Relaxed surfaces of Al2GaSiZnN5 (P21)

Miller indices refer to the conventional cell with roughly a = 6.3 Å, b = 5.0 Å, c = 13.5 Å, beta = 96.7°. A slab's termination, or an adsorbate's site, needn't be the most stable one. Unless it was free, the lattice is the bulk crystal's, which may come from another functional.

A (20-3) slab (32 Al, 16 Ga, 80 N, 16 Si and 16 Zn atoms), relaxed in r2SCAN with the first 76 atoms held:
160
Lattice="5.0468 0 0 0 30.9653 0 0 0 25.7172" pbc="T T F"
N 0.472 0.571 10.579
Zn 2.523 0.659 10.61
Al 2.516 3.805 10.593
Al 2.521 6.924 10.609
N 0.482 9.844 10.575
Zn 2.522 9.968 10.627
Ga 2.519 13.115 10.612
Si 2.511 16.222 10.623
N 0.765 16.282 10.636
N 0.606 19.266 10.583
Al 2.514 19.265 10.632
Ga 2.518 22.385 10.623
Si 2.515 25.511 10.621
Al 2.527 28.573 10.619
N 0.617 3.857 10.652
N 0.565 22.32 10.74
N 0.772 25.612 10.653
N 0.582 13.048 10.757
N 3.088 16.217 12.279
N 3.106 25.489 12.262
Al 5.045 0.648 12.411
N 3.141 3.715 12.367
Al 5.039 3.766 12.426
Zn 5.046 6.913 12.41
N 2.996 7.001 12.44
Al 0.003 9.963 12.4
N 3.295 12.924 12.367
Si 5.039 13.026 12.398
Ga 5.041 16.152 12.397
N 3.13 19.27 12.437
Al 5.038 19.272 12.387
N 3.288 22.254 12.383
Si 5.034 22.314 12.396
Ga 5.043 25.422 12.407
Zn 5.045 28.569 12.392
N 3.006 28.692 12.444
N 3.151 0.597 12.551
N 3.163 9.89 12.575
N 0.64 11.582 13.143
N 0.628 20.875 13.167
N 0.606 2.201 13.281
Al 2.514 2.2 13.33
Ga 2.518 5.32 13.321
Si 2.515 8.446 13.319
Al 2.527 11.508 13.317
N 0.472 14.471 13.278
Zn 2.523 14.559 13.308
Al 2.516 17.706 13.291
Al 2.521 20.824 13.307
N 0.482 23.745 13.273
Zn 2.522 23.868 13.325
Ga 2.519 27.015 13.311
Si 2.511 30.123 13.321
N 0.765 30.182 13.335
N 0.565 5.255 13.438
N 0.772 8.548 13.351
N 0.617 17.757 13.351
N 0.582 26.948 13.455
N 3.106 8.424 14.961
N 3.088 30.117 14.978
N 3.13 2.205 15.135
Al 5.038 2.207 15.085
N 3.288 5.19 15.081
Si 5.034 5.249 15.095
Ga 5.043 8.357 15.105
Zn 5.045 11.504 15.09
N 3.006 11.627 15.143
Al 5.045 14.548 15.109
N 3.141 17.615 15.065
Al 5.039 17.666 15.125
Zn 5.046 20.813 15.108
N 2.996 20.901 15.138
Al 0.003 23.864 15.098
N 3.295 26.824 15.065
Si 5.039 26.926 15.097
Ga 5.041 30.052 15.095
N 3.145 6.882 7.017
N 3.305 16.123 6.983
N 3.037 0.885 7.053
N 3.015 10.16 7.089
Zn 4.922 0.683 7.19
N 3.158 3.763 7.159
Zn 4.908 10.074 7.232
N 3.17 13.044 7.194
Al 4.933 3.809 7.284
Al 4.889 6.921 7.301
Al 4.941 13.139 7.259
Si 4.896 16.236 7.349
N 0.666 14.749 7.617
Ga 2.533 8.492 7.831
Al 2.542 14.664 7.802
Si 2.538 2.313 7.855
N 0.774 2.36 7.889
N 0.617 5.365 7.89
Al 2.529 5.372 7.865
Si 2.543 11.584 7.877
N 0.779 11.704 7.929
N 0.518 17.632 7.926
N 0.58 8.423 8.046
Zn 2.432 17.544 7.966
N 0.602 30.089 8.045
Ga 2.4 30.423 8.038
N 3.073 2.319 9.58
N 3.087 11.603 9.579
Si 0.002 30.081 9.643
Ga 5.03 2.234 9.717
N 3.123 5.364 9.742
N 3.282 8.357 9.696
Si 5.013 8.416 9.724
Ga 5.018 11.508 9.737
N 2.984 14.796 9.715
Al 5.038 17.748 9.696
N 3.302 29.975 9.657
Al 5.018 5.373 9.751
Zn 5.015 14.677 9.768
N 3.126 20.768 9.757
N 2.984 24.063 9.842
N 3.154 17.66 9.864
Zn 4.879 23.988 9.933
N 3.159 26.968 9.945
Al 4.884 20.814 9.974
Al 4.937 27.07 9.998
N 0.649 28.662 10.445
N 0.628 6.976 10.461
N 3.148 14.484 15.254
N 3.172 23.773 15.278
Al 2.346 0.648 15.735
Al 2.383 3.763 15.734
Al 2.413 25.371 15.717
N 0.61 3.801 15.816
Zn 2.352 6.809 15.805
Ga 2.303 9.952 15.806
N 0.635 25.465 15.775
Zn 2.354 28.451 15.783
N 0.467 6.68 15.877
N 0.459 28.371 15.878
N 0.595 0.693 15.954
Si 2.515 13.019 16.028
N 0.771 13.119 16.044
N 0.595 16.1 15.998
Al 2.499 16.09 15.974
Ga 2.505 19.242 16.002
N 0.52 9.904 16.108
N 0.55 19.145 16.147
Si 2.526 22.358 16.076
N 0.779 22.458 16.064
N 3.102 13.029 17.675
Ga 4.943 13.224 17.714
Ga 4.925 22.017 17.681
N 3.125 22.34 17.675
N 3.298 19.103 17.831
N 3.13 16.087 17.858
Al 5.046 16.126 17.873
Si 0.014 19.162 17.868
Al 2.369 14.501 18.432
Al 2.409 17.66 18.444
Zn 2.397 20.789 18.531
N 0.635 17.712 18.581
N 0.617 14.59 18.744
N 0.511 20.587 18.67
